Relaxed surfaces of Zn2Be8S3Se7 (P1)

Miller indices refer to the conventional cell with roughly a = 6.3 Å, b = 6.0 Å, c = 9.6 Å, alpha = 90.0°, beta = 109.1°, gamma = 90.0°. A slab's termination, or an adsorbate's site, needn't be the most stable one. Unless it was free, the lattice is the bulk crystal's, which may come from another functional.

A (001) slab (16 Be, 6 S, 14 Se and 4 Zn atoms), relaxed in r2SCAN+rVV10 with the first 16 atoms held:
40
Lattice="6.0076 0 0 -0.0006 6.2796 0 0 0 30.4633" pbc="T T F"
Se 0.838 5.305 12.448
S 3.821 1.033 12.587
Be 5.969 1.054 12.567
Be 3.079 5.296 12.67
Be 3.077 2.105 14.282
Se 0.836 1.958 14.401
S 3.631 4.171 14.394
Zn 5.949 4.195 14.391
Se 3.845 1.001 16.062
Be 3.06 5.198 16.16
Be 0.057 1.054 16.282
Se 0.842 5.259 16.358
S 0.629 2.095 18.027
Zn 2.946 2.06 18.041
Be 0.06 4.131 18.097
Se 3.844 4.303 18.056
Se 3.833 4.192 6.817
Se 0.816 2.057 7.092
Be 2.869 2.438 7.537
Be 5.821 3.9 7.567
Zn 2.964 5.175 8.847
Be 0.078 1.025 8.914
S 0.624 5.225 8.924
Se 3.838 1.156 8.992
Be 0.06 4.203 10.702
Se 0.819 2.091 10.774
Be 3.075 2.055 10.895
Se 3.835 4.152 10.904
Be 0.062 1.064 19.777
Se 0.819 5.227 19.901
Se 3.84 1 20.006
Be 3.082 5.184 19.96
Se 0.83 2.157 21.563
S 3.816 4.164 21.713
Be 5.997 4.204 21.746
Be 3.08 2.121 21.807
Be 2.829 5.501 22.991
Zn 5.757 0.712 23.133
S 3.572 1.034 23.516
Se 0.841 4.98 23.646

A (001) slab (16 Be, 6 S, 14 Se and 4 Zn atoms), relaxed in r2SCAN+rVV10 with the first 16 atoms held:
40
Lattice="6.0076 0 0 -0.0006 6.2796 0 0 0 30.5117" pbc="T T F"
Be 0.061 4.207 12.466
Se 0.823 2.102 12.573
Be 3.078 2.053 12.652
Se 3.845 4.141 12.704
Se 0.838 5.305 14.228
Be 5.969 1.054 14.347
S 3.821 1.033 14.367
Be 3.079 5.296 14.45
Be 3.077 2.105 16.062
Se 0.836 1.958 16.181
S 3.631 4.171 16.174
Zn 5.949 4.195 16.171
Se 3.845 1.001 17.842
Be 3.06 5.198 17.939
Be 0.057 1.054 18.062
Se 0.842 5.259 18.138
Se 0.814 4.989 6.941
S 3.558 1.068 7.062
Zn 5.734 0.723 7.44
Be 2.798 5.544 7.468
Se 3.838 4.131 8.739
Be 3.045 2.048 8.815
Be 0.072 4.221 8.896
Se 0.825 2.127 9.029
Se 3.835 1.172 10.748
S 0.624 5.234 10.697
Zn 2.948 5.203 10.738
Be 0.056 0.999 10.79
S 0.623 2.085 19.837
Zn 2.945 2.056 19.811
Se 3.837 4.302 19.819
Be 0.056 4.128 19.865
Be 0.066 1.09 21.654
Se 0.815 5.237 21.683
Se 3.833 0.97 21.806
Be 3.074 5.166 21.76
Be 2.855 2.44 23.048
Be 5.773 3.876 23.013
S 3.819 4.154 23.412
Se 0.799 2.076 23.51

A (100) slab (16 Be, 6 S, 14 Se and 4 Zn atoms), relaxed in r2SCAN+rVV10 with the first 16 atoms held:
40
Lattice="6.0076 0 0 -0.0008 9.6207 0 0 0 25.1008" pbc="T T F"
S 3.631 2.068 10.526
Zn 5.949 2.079 10.548
Be 3.079 4.065 11.025
Se 0.838 4.277 10.962
Be 0.059 8.176 11.698
Se 3.843 8.27 11.847
Be 3.06 0.735 12.074
Se 0.842 0.568 12.196
S 3.821 4.802 12.905
Be 5.968 4.828 12.918
Se 0.822 6.847 13.328
Be 3.077 6.757 13.307
Se 3.844 1.508 14.01
Be 0.056 1.317 14.132
Se 0.835 3.39 14.371
Be 3.076 3.551 14.471
S 3.822 2.767 7.046
Se 0.818 4.862 7.323
Be 5.768 2.997 7.475
Be 2.855 4.351 7.778
Se 3.804 9.024 7.903
Se 0.846 1.317 8.353
Be 3.143 1.43 8.502
Be 5.784 9.068 8.598
Be 0.07 5.566 9.291
Se 3.835 5.407 9.389
S 0.625 7.588 9.738
Zn 2.963 7.663 9.661
Se 3.849 7.412 15.306
Be 0.097 7.569 15.362
S 0.633 0.009 15.678
Zn 2.974 0.027 15.762
S 3.661 4.099 16.45
Be 2.779 5.948 16.466
Zn 0.046 4.182 16.578
Se 0.823 6.401 17.09
Be 5.86 1.03 17.288
Be 2.836 2.551 17.565
Se 3.842 0.703 17.908
Se 0.834 2.646 18.275

A (10-1) slab (16 Be, 6 S, 14 Se and 4 Zn atoms), relaxed in r2SCAN+rVV10 with the first 16 atoms held:
40
Lattice="6.0076 0 0 -0.0001 9.6174 0 0 0 25.0306" pbc="T T F"
S 3.821 4.123 10.529
Be 5.969 4.135 10.555
Se 0.836 2.107 10.812
Be 3.076 2.171 10.989
Be 0.06 7.522 11.661
Se 3.843 7.504 11.837
Be 3.078 5.412 12.052
Se 0.823 5.471 12.124
S 3.631 1.392 12.907
Zn 5.949 1.387 12.93
Se 0.842 8.798 13.295
Be 3.06 9.006 13.302
Se 3.845 4.683 14.009
Be 0.061 4.885 14.149
Be 3.079 2.656 14.532
Se 0.838 2.862 14.613
S 3.557 3.457 6.981
Se 0.838 1.072 7.227
Zn 5.729 3.137 7.403
Be 2.789 1.787 7.747
Se 3.812 6.789 7.895
Be 3.14 4.772 8.549
Se 0.836 4.906 8.608
Be 5.777 6.781 8.638
Be 0.082 0.634 9.267
Se 3.839 0.802 9.377
Zn 2.974 8.152 9.656
S 0.634 8.248 9.768
Se 3.85 8.392 15.308
Be 0.093 8.264 15.354
S 0.63 6.214 15.702
Zn 2.972 6.158 15.774
Be 2.833 0.3 16.432
S 3.836 2.087 16.463
Be 0.057 2.048 16.563
Se 0.812 -0.001 16.951
Be 5.856 5.12 17.27
Be 2.873 3.589 17.538
Se 3.841 5.453 17.914
Se 0.824 3.42 18.139

A (20-1) slab (32 Be, 12 S, 28 Se and 8 Zn atoms), relaxed in r2SCAN+rVV10 with the first 40 atoms held:
80
Lattice="6.0076 0 0 -0.0009 18.1843 0 0 0 24.5308" pbc="T T F"
S 3.631 1.83 10.149
Se 3.845 5.301 10.116
Se 3.844 9.254 10.118
S 3.82 12.729 10.149
Be 0.059 16.312 10.11
Zn 5.949 1.834 10.172
Be 0.061 5.538 10.182
Be 0.056 9.034 10.172
Be 5.968 12.749 10.17
Se 3.843 16.352 10.282
Se 0.835 10.916 11.075
Be 3.06 0.065 11.176
S 0.628 7.29 11.214
Zn 2.945 7.276 11.179
Be 3.076 11.035 11.221
Be 3.077 14.445 11.168
Se 0.822 14.524 11.217
Se 0.841 18.051 11.237
Be 3.079 3.555 11.272
Se 0.838 3.777 11.281
Be 0.059 7.222 13.25
Se 3.844 0.164 13.258
S 3.821 3.639 13.289
Be 5.968 3.659 13.31
S 3.63 10.924 13.288
Zn 5.948 10.927 13.312
Se 3.844 14.395 13.256
Be 0.06 14.632 13.322
Be 0.055 18.128 13.312
Se 3.843 7.262 13.421
Se 0.835 1.825 14.214
Be 3.077 5.355 14.308
Be 3.06 9.159 14.316
Zn 2.945 16.37 14.319
Be 3.076 1.945 14.361
Se 0.822 5.433 14.357
Se 0.841 8.961 14.377
Be 3.078 12.649 14.412
Se 0.837 12.87 14.421
S 0.627 16.384 14.353
Se 3.781 0.166 6.833
Se 3.789 14.384 6.822
Se 3.781 7.256 6.946
S 3.522 10.906 6.983
S 3.795 3.64 7.055
Zn 5.669 10.922 7.438
Be 5.712 3.618 7.497
Be 5.791 7.193 7.484
Be 5.745 14.645 7.507
Be 5.754 18.165 7.484
Se 0.841 1.815 7.851
Be 3.142 1.922 8.034
Se 0.837 5.398 8.042
Be 3.158 5.38 7.977
Be 3.123 9.133 7.979
Zn 3.037 16.366 7.953
Se 0.852 8.96 8.059
Be 3.139 12.649 8.066
Se 0.84 12.879 8.086
S 0.639 16.401 8.064
S 3.647 1.8 16.412
Se 3.855 5.306 16.433
Se 3.86 9.258 16.43
S 3.82 12.761 16.423
Zn 0.042 1.848 16.549
Be 0.131 5.54 16.545
Be 0.126 9.052 16.522
Be 0.055 12.741 16.52
Be 0.136 16.324 16.459
Se 3.853 16.355 16.633
Be 2.758 0.02 16.992
Be 2.746 3.543 17.023
Zn 2.666 7.283 17.04
Be 2.8 11.06 16.971
Be 2.796 14.483 16.979
Se 0.79 10.92 17.546
S 0.531 7.306 17.563
Se 0.782 14.523 17.579
Se 0.8 3.79 17.746
Se 0.789 18.054 17.672
